Relaxed structures from a DFT study of interstitial Co at the Frank partial of interstitial type in Si (Fd-3m)

They can include metastable forms and reference structures, such as a clean host or a free molecule. Learned potentials proposed many of the starting structures, and made any amorphous part.

The defect in the dipole's cell (CoSi624, charge +1, net moment 2 μB), relaxed in r2SCAN:
625
Lattice="20.0514 -20.3168 -0.0005 20.2121 20.3168 -0.0013 0 0 15.3992" pbc="T T T"
Si 25.355 -12.397 0.019
Si 18.647 -9.758 0.019
Si 14.115 -9.164 0.005
Si 20.895 -9.01 0.038
Si 14.133 -6.772 0.043
Si 25.558 6.792 0.041
Si 18.797 9.019 0.037
Si 25.577 9.184 0.002
Si 21.044 9.771 0.017
Si 14.34 12.396 0.012
Si 25.368 -10.054 0.055
Si 27.652 -9.528 0.097
Si 27.646 -7.147 0.108
Si 20.918 -6.66 0.077
Si 29.92 -6.607 0.094
Si 23.197 -5.974 0.094
Si 16.367 -5.899 0.067
Si 29.942 -4.23 0.112
Si 23.23 -3.598 0.13
Si 16.38 -3.519 0.117
Si 11.798 -2.813 0.12
Si 18.658 -2.738 0.126
Si 21.034 2.752 0.126
Si 27.895 2.827 0.121
Si 23.311 3.534 0.116
Si 16.45 3.603 0.138
Si 23.325 5.915 0.066
Si 16.493 5.979 0.097
Si 9.776 6.559 0.129
Si 18.772 6.669 0.077
Si 12.041 7.135 0.115
Si 12.04 9.515 0.092
Si 14.322 10.052 0.054
Si 25.511 -2.886 0.15
Si 18.709 -0.366 0.19
Si 20.985 0.38 0.189
Si 14.164 2.892 0.165
Si 9.756 4.162 0.176
Si 25.512 -0.468 0.275
Si 14.174 0.471 0.279
Si 11.914 -0.296 0.425
Si 27.777 0.289 0.407
Si 8.3 -1.339 1.473
Si 31.326 1.347 1.476
Si 6.012 -1.136 1.599
Si 33.738 -1.099 1.63
Si 33.633 1.162 1.613
Si 35.843 -1.947 1.744
Si 5.953 1.125 1.657
Si 3.843 1.956 1.741
Si 37.809 1.982 1.737
Si 22.087 18.349 1.735
Si 19.745 -19.147 1.755
Si 17.56 -15.993 1.84
Si 6.384 -4.767 1.841
Si 8.502 -3.635 1.841
Si 31.186 3.656 1.843
Si 33.308 4.785 1.843
Si 22.128 16.008 1.836
Si 19.94 19.159 1.754
Si 24.117 -16.061 1.871
Si 19.756 -15.202 1.857
Si 26.441 -13.252 1.943
Si 13.078 -13.204 1.871
Si 19.752 -12.871 1.899
Si 15.263 -12.23 1.891
Si 21.987 -12.145 1.92
Si 15.271 -9.872 1.927
Si 10.808 -9.572 1.893
Si 17.5 -9.017 1.947
Si 10.855 -7.193 1.889
Si 33.326 -4.734 1.883
Si 35.622 -4.248 1.864
Si 6.362 4.739 1.898
Si 28.838 7.215 1.889
Si 22.193 9.032 1.945
Si 28.886 9.595 1.892
Si 24.42 9.891 1.924
Si 17.706 12.152 1.916
Si 24.429 12.247 1.887
Si 19.939 12.883 1.896
Si 26.612 13.224 1.867
Si 13.259 13.254 1.937
Si 19.933 15.215 1.854
Si 28.738 -10.443 2.026
Si 22.007 -9.81 1.96
Si 24.283 -9.187 1.982
Si 31.013 -7.515 2.01
Si 24.301 -6.824 2.016
Si 17.517 -6.656 1.988
Si 26.582 -6.205 2.037
Si 12.976 -6.031 1.971
Si 19.78 -5.881 2.005
Si 12.965 -3.595 2.035
Si 19.81 -3.517 2.047
Si 15.226 -2.736 2.049
Si 24.466 2.755 2.048
Si 19.881 3.53 2.047
Si 26.723 3.62 2.03
Si 19.914 5.894 2.005
Si 26.715 6.056 1.968
Si 13.108 6.203 2.044
Si 22.175 6.671 1.987
Si 15.387 6.825 2.019
Si 8.693 7.494 2.039
Si 15.41 9.188 1.982
Si 17.684 9.817 1.959
Si 10.958 10.426 2.023
Si 26.574 -3.796 2.074
Si 28.868 -3.304 2.054
Si 22.097 -2.785 2.062
Si 22.125 -0.409 2.122
Si 17.57 0.422 2.123
Si 17.594 2.798 2.066
Si 10.791 3.155 2.135
Si 13.07 3.797 2.081
Si 15.303 -0.341 2.176
Si 24.392 0.359 2.172
Si 28.776 -0.691 2.434
Si 10.877 0.717 2.425
Co 30.421 -2.092 3.277
Si 8.825 -0.069 3.336
Si 30.901 0.166 3.416
Si 5.035 -1.927 3.546
Si 32.655 -1.561 3.612
Si 2.881 -1.158 3.649
Si 36.802 1.173 3.649
Si 7.152 1.595 3.577
Si 34.643 1.94 3.552
Si 20.758 -18.34 3.683
Si 36.84 -1.14 3.668
Si 2.844 1.155 3.665
Si 18.926 18.354 3.682
Si 20.832 -15.998 3.777
Si 23.05 -15.26 3.798
Si 16.467 -15.227 3.771
Si 16.43 -12.905 3.811
Si 23.08 -12.946 3.842
Si 18.643 -12.098 3.828
Si 11.954 -10.228 3.82
Si 9.706 -6.54 3.804
Si 5.18 -4.216 3.756
Si 9.726 -4.15 3.789
Si 32.24 -3.861 3.792
Si 7.444 3.881 3.82
Si 29.969 4.176 3.795
Si 34.509 4.232 3.76
Si 29.987 6.567 3.807
Si 32.123 7.724 3.8
Si 27.738 10.251 3.818
Si 21.05 12.111 3.825
Si 27.783 12.615 3.796
Si 23.262 12.921 3.808
Si 16.616 12.956 3.838
Si 23.224 15.242 3.766
Si 16.638 15.27 3.794
Si 18.855 16.012 3.774
Si 25.361 -12.39 3.869
Si 25.374 -10.045 3.906
Si 18.648 -9.757 3.869
Si 27.662 -9.518 3.948
Si 14.116 -9.163 3.855
Si 20.897 -9.008 3.888
Si 14.133 -6.771 3.893
Si 20.922 -6.656 3.927
Si 23.203 -5.967 3.945
Si 16.368 -5.898 3.917
Si 23.325 5.915 3.916
Si 16.494 5.979 3.947
Si 18.772 6.669 3.927
Si 25.558 6.792 3.892
Si 18.797 9.019 3.887
Si 25.577 9.184 3.852
Si 12.04 9.516 3.948
Si 21.045 9.771 3.867
Si 14.322 10.053 3.905
Si 14.338 12.397 3.866
Si 27.657 -7.129 3.961
Si 29.949 -6.619 3.972
Si 29.861 -4.242 4.019
Si 23.24 -3.589 3.984
Si 16.38 -3.518 3.967
Si 25.526 -2.867 4.018
Si 11.798 -2.813 3.97
Si 18.658 -2.737 3.976
Si 18.71 -0.366 4.04
Si 20.986 0.38 4.039
Si 21.034 2.752 3.976
Si 14.164 2.892 4.016
Si 27.886 2.876 3.978
Si 23.311 3.535 3.966
Si 16.45 3.603 3.988
Si 9.757 4.162 4.026
Si 9.776 6.559 3.98
Si 12.041 7.136 3.966
Si 25.537 -0.444 4.119
Si 14.174 0.471 4.128
Si 11.913 -0.296 4.275
Si 27.801 0.381 4.281
Si 8.299 -1.339 5.323
Si 6.012 -1.136 5.448
Si 31.436 1.385 5.391
Si 5.952 1.125 5.507
Si 33.715 1.154 5.482
Si 19.744 -19.145 5.602
Si 35.87 -1.954 5.605
Si 33.769 -1.11 5.581
Si 3.842 1.957 5.591
Si 37.809 1.983 5.587
Si 22.087 18.35 5.583
Si 19.94 19.16 5.602
Si 24.117 -16.061 5.721
Si 17.562 -15.992 5.69
Si 19.757 -15.201 5.707
Si 13.084 -13.197 5.722
Si 19.754 -12.87 5.749
Si 15.267 -12.226 5.741
Si 10.808 -9.572 5.744
Si 10.855 -7.193 5.739
Si 6.384 -4.767 5.691
Si 33.303 -4.725 5.74
Si 35.61 -4.249 5.711
Si 8.502 -3.635 5.69
Si 31.196 3.681 5.702
Si 6.361 4.739 5.748
Si 33.317 4.795 5.697
Si 28.837 7.218 5.742
Si 28.886 9.597 5.742
Si 24.429 12.247 5.736
Si 19.939 12.883 5.746
Si 26.612 13.224 5.716
Si 19.933 15.214 5.702
Si 22.128 16.008 5.685
Si 26.441 -13.252 5.794
Si 21.989 -12.142 5.77
Si 15.273 -9.87 5.777
Si 22.011 -9.806 5.81
Si 24.287 -9.179 5.833
Si 17.502 -9.015 5.797
Si 17.518 -6.654 5.837
Si 12.976 -6.031 5.821
Si 26.713 6.063 5.826
Si 22.175 6.671 5.837
Si 22.193 9.032 5.795
Si 15.41 9.188 5.833
Si 17.684 9.817 5.809
Si 24.42 9.89 5.775
Si 17.705 12.153 5.767
Si 13.256 13.26 5.789
Si 28.739 -10.442 5.878
Si 31.013 -7.515 5.899
Si 24.309 -6.815 5.866
Si 26.591 -6.195 5.892
Si 19.781 -5.88 5.855
Si 26.612 -3.785 5.928
Si 12.966 -3.594 5.885
Si 19.811 -3.516 5.896
Si 22.099 -2.784 5.914
Si 15.226 -2.737 5.899
Si 17.594 2.798 5.916
Si 24.465 2.758 5.9
Si 19.881 3.53 5.897
Si 26.718 3.632 5.896
Si 13.07 3.797 5.931
Si 19.914 5.893 5.855
Si 13.108 6.203 5.895
Si 15.387 6.825 5.869
Si 8.693 7.495 5.889
Si 10.958 10.426 5.88
Si 28.885 -3.124 5.972
Si 22.131 -0.408 5.968
Si 15.304 -0.342 6.026
Si 17.57 0.422 5.972
Si 24.4 0.361 6.021
Si 10.791 3.155 5.985
Si 28.818 -0.675 6.266
Si 10.876 0.717 6.275
Si 8.824 -0.069 7.186
Si 30.863 0.085 7.212
Si 5.034 -1.927 7.395
Si 7.151 1.595 7.427
Si 34.677 1.952 7.425
Si 20.756 -18.341 7.533
Si 32.526 -1.587 7.462
Si 2.879 -1.158 7.499
Si 36.859 -1.142 7.529
Si 2.842 1.155 7.515
Si 36.825 1.172 7.511
Si 18.941 18.353 7.537
Si 20.831 -15.999 7.627
Si 23.048 -15.262 7.648
Si 16.472 -15.222 7.623
Si 5.18 -4.216 7.606
Si 9.725 -4.149 7.638
Si 29.963 4.176 7.648
Si 34.516 4.241 7.615
Si 32.122 7.724 7.65
Si 27.783 12.616 7.646
Si 23.224 15.242 7.615
Si 16.635 15.27 7.641
Si 18.854 16.011 7.62
Si 16.433 -12.901 7.662
Si 23.078 -12.948 7.692
Si 25.357 -12.392 7.719
Si 18.646 -12.096 7.678
Si 11.954 -10.229 7.67
Si 18.649 -9.756 7.719
Si 14.115 -9.163 7.705
Si 20.898 -9.008 7.738
Si 14.133 -6.771 7.743
Si 9.706 -6.54 7.654
Si 32.243 -3.874 7.671
Si 7.443 3.88 7.67
Si 29.985 6.566 7.657
Si 25.556 6.796 7.747
Si 18.797 9.019 7.736
Si 25.576 9.186 7.705
Si 21.045 9.771 7.717
Si 27.738 10.251 7.668
Si 21.05 12.111 7.674
Si 14.339 12.4 7.716
Si 23.262 12.92 7.657
Si 16.617 12.956 7.689
Si 25.372 -10.048 7.756
Si 27.656 -9.52 7.798
Si 27.652 -7.137 7.813
Si 20.922 -6.657 7.776
Si 29.914 -6.554 7.818
Si 23.201 -5.969 7.795
Si 16.368 -5.898 7.766
Si 23.239 -3.593 7.836
Si 16.381 -3.518 7.816
Si 11.797 -2.813 7.82
Si 18.659 -2.737 7.826
Si 21.034 2.752 7.826
Si 27.893 2.838 7.822
Si 23.31 3.535 7.818
Si 16.45 3.603 7.838
Si 23.325 5.916 7.767
Si 16.494 5.978 7.797
Si 9.776 6.559 7.83
Si 18.772 6.669 7.777
Si 12.041 7.135 7.817
Si 12.04 9.515 7.801
Si 14.321 10.055 7.754
Si 29.932 -4.151 7.857
Si 25.523 -2.88 7.865
Si 18.712 -0.366 7.888
Si 20.988 0.38 7.887
Si 14.164 2.891 7.865
Si 9.756 4.162 7.875
Si 25.517 -0.458 7.977
Si 14.174 0.471 7.978
Si 11.913 -0.297 8.125
Si 27.774 0.316 8.128
Si 8.298 -1.339 9.172
Si 31.392 1.361 9.191
Si 6.011 -1.136 9.298
Si 33.678 1.152 9.311
Si 35.848 -1.948 9.446
Si 33.741 -1.109 9.378
Si 5.949 1.125 9.357
Si 3.839 1.956 9.442
Si 37.821 1.983 9.446
Si 22.092 18.349 9.436
Si 19.753 -19.146 9.458
Si 17.563 -15.992 9.542
Si 6.384 -4.767 9.541
Si 8.502 -3.635 9.54
Si 31.19 3.658 9.546
Si 33.308 4.788 9.546
Si 22.127 16.007 9.533
Si 19.947 19.159 9.458
Si 24.117 -16.062 9.57
Si 19.757 -15.201 9.558
Si 26.441 -13.252 9.643
Si 13.081 -13.203 9.572
Si 19.754 -12.87 9.599
Si 15.264 -12.228 9.591
Si 21.989 -12.143 9.62
Si 15.272 -9.872 9.627
Si 10.807 -9.572 9.593
Si 17.501 -9.017 9.647
Si 10.854 -7.193 9.588
Si 33.331 -4.736 9.595
Si 35.624 -4.247 9.566
Si 6.361 4.739 9.597
Si 28.836 7.216 9.592
Si 22.193 9.033 9.646
Si 28.885 9.595 9.593
Si 24.419 9.892 9.626
Si 17.707 12.152 9.617
Si 24.429 12.248 9.587
Si 19.94 12.883 9.596
Si 26.612 13.224 9.566
Si 13.251 13.256 9.639
Si 19.932 15.214 9.551
Si 28.739 -10.442 9.726
Si 22.009 -9.808 9.66
Si 24.284 -9.182 9.683
Si 31 -7.494 9.726
Si 24.305 -6.819 9.717
Si 17.517 -6.656 9.687
Si 26.585 -6.201 9.741
Si 12.976 -6.031 9.671
Si 19.78 -5.881 9.705
Si 12.965 -3.595 9.735
Si 19.81 -3.518 9.747
Si 15.226 -2.737 9.748
Si 24.465 2.752 9.749
Si 19.881 3.53 9.747
Si 26.724 3.613 9.738
Si 19.913 5.893 9.705
Si 26.716 6.052 9.672
Si 13.108 6.2 9.743
Si 22.174 6.671 9.688
Si 15.387 6.825 9.718
Si 8.693 7.495 9.739
Si 15.41 9.188 9.68
Si 17.684 9.817 9.658
Si 10.953 10.441 9.722
Si 26.619 -3.792 9.776
Si 28.896 -3.146 9.82
Si 22.097 -2.786 9.764
Si 22.123 -0.41 9.821
Si 17.571 0.422 9.821
Si 17.594 2.798 9.765
Si 10.791 3.154 9.835
Si 13.07 3.795 9.78
Si 15.304 -0.342 9.875
Si 24.387 0.356 9.874
Si 28.815 -0.707 10.122
Si 10.876 0.717 10.125
Si 8.825 -0.069 11.035
Si 30.861 0.081 11.046
Si 5.037 -1.927 11.247
Si 32.533 -1.585 11.289
Si 7.151 1.595 11.276
Si 34.652 1.942 11.259
Si 20.757 -18.342 11.39
Si 2.882 -1.159 11.352
Si 36.843 -1.142 11.37
Si 2.843 1.154 11.37
Si 36.806 1.171 11.354
Si 18.929 18.353 11.384
Si 20.831 -16 11.478
Si 23.048 -15.263 11.498
Si 16.466 -15.226 11.471
Si 16.43 -12.904 11.511
Si 23.077 -12.949 11.541
Si 18.643 -12.098 11.528
Si 11.954 -10.229 11.519
Si 9.706 -6.54 11.504
Si 5.179 -4.216 11.456
Si 9.726 -4.15 11.488
Si 32.246 -3.873 11.512
Si 7.443 3.88 11.519
Si 29.963 4.17 11.492
Si 34.51 4.232 11.461
Si 29.986 6.561 11.505
Si 32.12 7.724 11.498
Si 27.738 10.251 11.518
Si 21.05 12.112 11.525
Si 27.783 12.615 11.496
Si 23.262 12.921 11.508
Si 16.616 12.956 11.537
Si 23.222 15.242 11.465
Si 16.645 15.269 11.493
Si 18.86 16.011 11.473
Si 25.356 -12.394 11.569
Si 25.37 -10.051 11.605
Si 18.647 -9.758 11.568
Si 27.655 -9.523 11.647
Si 14.115 -9.163 11.555
Si 20.896 -9.01 11.588
Si 14.132 -6.772 11.593
Si 20.919 -6.659 11.626
Si 23.198 -5.971 11.644
Si 16.367 -5.899 11.616
Si 23.325 5.914 11.616
Si 16.494 5.979 11.647
Si 18.772 6.669 11.627
Si 25.559 6.79 11.593
Si 18.797 9.019 11.586
Si 25.578 9.182 11.553
Si 12.039 9.515 11.64
Si 21.044 9.771 11.567
Si 14.322 10.051 11.603
Si 14.338 12.394 11.563
Si 27.651 -7.141 11.66
Si 29.916 -6.565 11.665
Si 29.934 -4.168 11.702
Si 23.239 -3.595 11.684
Si 16.379 -3.519 11.666
Si 25.524 -2.886 11.71
Si 11.798 -2.813 11.67
Si 18.656 -2.738 11.675
Si 18.709 -0.366 11.74
Si 20.984 0.379 11.739
Si 21.034 2.751 11.676
Si 27.894 2.828 11.671
Si 14.164 2.891 11.715
Si 23.311 3.534 11.667
Si 16.45 3.603 11.687
Si 9.756 4.162 11.725
Si 9.775 6.558 11.678
Si 12.04 7.135 11.662
Si 25.515 -0.464 11.824
Si 14.175 0.471 11.827
Si 11.914 -0.297 11.975
Si 27.773 0.306 11.97
Si 8.301 -1.339 13.023
Si 31.384 1.356 13.031
Si 6.013 -1.137 13.149
Si 33.734 -1.113 13.216
Si 5.954 1.125 13.207
Si 33.67 1.149 13.159
Si 19.737 -19.147 13.309
Si 35.842 -1.948 13.294
Si 3.844 1.955 13.292
Si 37.799 1.98 13.296
Si 22.086 18.349 13.285
Si 19.939 19.159 13.304
Si 24.117 -16.062 13.42
Si 17.56 -15.994 13.39
Si 19.755 -15.203 13.407
Si 13.079 -13.203 13.419
Si 19.752 -12.872 13.449
Si 15.263 -12.229 13.44
Si 10.807 -9.573 13.443
Si 10.854 -7.194 13.438
Si 6.383 -4.768 13.39
Si 33.333 -4.74 13.434
Si 35.626 -4.249 13.413
Si 8.502 -3.635 13.39
Si 31.188 3.654 13.394
Si 6.361 4.737 13.447
Si 33.305 4.788 13.392
Si 28.836 7.214 13.439
Si 28.885 9.594 13.442
Si 24.429 12.248 13.436
Si 19.939 12.883 13.446
Si 26.612 13.224 13.416
Si 19.935 15.214 13.403
Si 22.128 16.008 13.385
Si 26.44 -13.254 13.492
Si 21.986 -12.145 13.469
Si 15.271 -9.872 13.476
Si 22.007 -9.81 13.509
Si 24.282 -9.185 13.531
Si 17.5 -9.017 13.496
Si 17.516 -6.656 13.537
Si 12.976 -6.031 13.521
Si 26.717 6.049 13.521
Si 22.174 6.671 13.536
Si 22.192 9.032 13.495
Si 15.41 9.187 13.531
Si 17.684 9.817 13.508
Si 24.42 9.891 13.474
Si 17.706 12.152 13.465
Si 13.253 13.251 13.485
Si 28.738 -10.445 13.574
Si 31.007 -7.52 13.562
Si 24.302 -6.822 13.565
Si 26.582 -6.207 13.587
Si 19.778 -5.882 13.554
Si 26.615 -3.801 13.622
Si 12.965 -3.595 13.585
Si 19.807 -3.518 13.595
Si 22.092 -2.787 13.609
Si 15.226 -2.737 13.599
Si 17.593 2.798 13.615
Si 24.465 2.751 13.598
Si 19.881 3.53 13.597
Si 26.725 3.61 13.585
Si 13.07 3.797 13.63
Si 19.913 5.894 13.555
Si 13.107 6.203 13.592
Si 15.387 6.824 13.568
Si 8.692 7.493 13.588
Si 10.956 10.424 13.566
Si 28.896 -3.168 13.659
Si 22.122 -0.411 13.671
Si 15.303 -0.342 13.726
Si 17.569 0.422 13.672
Si 24.389 0.355 13.721
Si 10.791 3.155 13.685
Si 28.811 -0.729 13.959
Si 10.877 0.717 13.974
Si 8.827 -0.069 14.885
Si 30.848 0.068 14.881
Si 5.035 -1.927 15.096
Si 32.517 -1.597 15.124
Si 7.154 1.595 15.127
Si 34.63 1.95 15.11
Si 20.757 -18.343 15.234
Si 2.88 -1.159 15.2
Si 36.841 -1.143 15.217
Si 2.843 1.154 15.216
Si 36.788 1.171 15.212
Si 18.928 18.354 15.234
Si 20.83 -16.001 15.327
Si 23.047 -15.264 15.348
Si 16.468 -15.224 15.32
Si 5.18 -4.216 15.306
Si 9.725 -4.15 15.338
Si 29.961 4.17 15.339
Si 34.51 4.24 15.307
Si 32.121 7.722 15.348
Si 27.784 12.615 15.346
Si 23.224 15.242 15.316
Si 16.643 15.27 15.342
Si 18.858 16.012 15.323
Si 23.075 -12.951 15.391
Si 16.429 -12.903 15.361
Si 18.643 -12.098 15.378
Si 11.954 -10.23 15.369
Si 9.706 -6.54 15.353
Si 32.247 -3.887 15.353
Si 7.444 3.881 15.369
Si 29.986 6.563 15.354
Si 27.738 10.25 15.367
Si 21.05 12.111 15.374
Si 23.262 12.921 15.357
Si 16.617 12.956 15.387
